Relaxed surfaces of Cs4Sb3Bi (P-1)

Miller indices refer to the conventional cell with roughly a = 7.8 Å, b = 7.5 Å, c = 14.6 Å, alpha = 90.0°, beta = 113.5°, gamma = 90.0°. A slab's termination, or an adsorbate's site, needn't be the most stable one. Unless it was free, the lattice is the bulk crystal's, which may come from another functional.

A (100) slab (4 Bi, 16 Cs and 12 Sb atoms), relaxed in r2SCAN:
32
Lattice="7.4976 0 0 -0.0686 14.5455 0 0 0 27.9035" pbc="T T F"
Cs 0.834 0.182 8.178
Cs 3.054 7.364 8.294
Cs 6.411 4.502 8.594
Cs 5.021 11.798 8.663
Sb 4.521 1.191 9.072
Sb 2.595 3.33 9.235
Sb 6.816 8.432 9.165
Bi 1.332 10.628 9.276
Bi 6.325 0.884 11.417
Sb 5.084 8.182 11.442
Sb 0.871 3.069 11.51
Sb 3.14 10.321 11.608
Cs 2.517 14.2 12.084
Cs 1.328 6.972 12.184
Cs 4.582 4.226 12.397
Cs 6.825 11.435 12.541
Cs 0.604 3.11 15.362
Cs 2.847 10.319 15.506
Cs 6.101 7.574 15.719
Cs 4.912 0.345 15.819
Sb 4.289 4.224 16.296
Sb 6.558 11.477 16.393
Sb 2.345 6.363 16.461
Bi 1.104 13.661 16.486
Bi 6.097 3.917 18.628
Sb 0.613 6.113 18.739
Sb 4.834 11.215 18.669
Sb 2.908 13.354 18.831
Cs 2.408 2.748 19.241
Cs 1.018 10.044 19.31
Cs 4.375 7.181 19.609
Cs 6.595 14.363 19.726

A (001) slab (2 Bi, 8 Cs and 6 Sb atoms), relaxed in r2SCAN:
16
Lattice="7.4976 0 0 -0.2101 7.7772 0 0 0 28.9421" pbc="T T F"
Cs 4.719 7.181 8.458
Bi 1.041 7.589 9.616
Cs 7.009 3.226 10.082
Sb 3.174 1.886 10.611
Sb 6.594 6.739 11.684
Cs 2.89 5.453 12.315
Sb 5.058 1.038 12.626
Cs 1.357 1.18 14.004
Cs 6.072 4.51 14.938
Sb 2.371 4.653 16.317
Cs 4.539 0.238 16.627
Sb 0.625 6.729 17.259
Sb 4.255 3.805 18.331
Cs 0.42 2.465 18.86
Bi 6.178 5.879 19.326
Cs 2.5 6.287 20.484

A (101) slab (4 Bi, 16 Cs and 12 Sb atoms), relaxed in r2SCAN with the first 12 atoms held:
32
Lattice="7.4976 0 0 -0.2788 18.9888 0 0 0 29.651" pbc="T T F"
Sb 4.191 18.257 12.667
Cs 1.351 5.791 13.32
Cs 4.889 14.486 13.673
Sb 0.806 1.924 14.126
Cs 4.529 3.323 14.53
Bi 1.15 13.581 14.718
Bi 6 18.881 14.933
Cs 2.9 10.15 15.121
Sb 6.623 11.548 15.525
Cs 2.261 17.975 15.979
Cs 6.077 7.682 16.331
Sb 2.959 14.204 16.984
Cs 5.05 8.527 8.155
Bi 1.335 7.959 9.244
Cs 3.076 4.591 9.624
Sb 6.87 5.856 10.014
Cs 6.381 2.076 10.885
Sb 3.222 8.665 11.443
Sb 2.561 1.293 11.952
Cs 7.009 9.992 11.988
Sb 5.117 6.606 12.178
Cs 0.525 16.995 12.184
Sb 2.312 6.867 17.473
Cs 6.626 15.466 17.467
Cs 0.42 3.48 17.663
Sb 4.868 12.179 17.699
Sb 4.207 4.808 18.208
Cs 1.048 11.397 18.766
Sb 0.559 7.616 19.637
Cs 4.353 8.881 20.027
Bi 6.094 5.514 20.407
Cs 2.379 4.945 21.496

A (10-1) slab (4 Bi, 16 Cs and 12 Sb atoms), relaxed in r2SCAN:
32
Lattice="7.4976 0 0 0.1415 13.5477 0 0 0 33.7923" pbc="T T F"
Cs 0.205 3.627 8.447
Sb 3.968 3.699 9.724
Sb 2.114 5.375 11.149
Cs 5.942 6.635 11.208
Cs 2.045 0.785 11.39
Bi 5.841 2.149 11.441
Cs 2.879 9.274 11.968
Sb 0.372 3.844 12.856
Sb 6.716 9.831 13.25
Cs 4.202 4.346 14.24
Bi 1.271 11.618 14.482
Cs 5.038 13.015 14.628
Sb 4.983 8.381 15.035
Cs 1.158 7.003 15.084
Cs 0.635 1.833 16.155
Sb 3.068 10.128 16.294
Sb 4.361 2.222 17.498
Cs 6.794 10.517 17.637
Cs 6.271 5.347 18.708
Sb 2.446 3.969 18.757
Cs 2.532 12.883 19.164
Bi 6.158 0.732 19.31
Cs 3.227 8.004 19.552
Sb 0.713 2.519 20.542
Sb 7.057 8.506 20.936
Cs 4.55 3.076 21.825
Bi 1.588 10.201 22.351
Cs 5.384 11.565 22.402
Cs 1.487 5.715 22.584
Sb 5.315 6.975 22.643
Sb 3.461 8.651 24.068
Cs 7.224 8.723 25.346
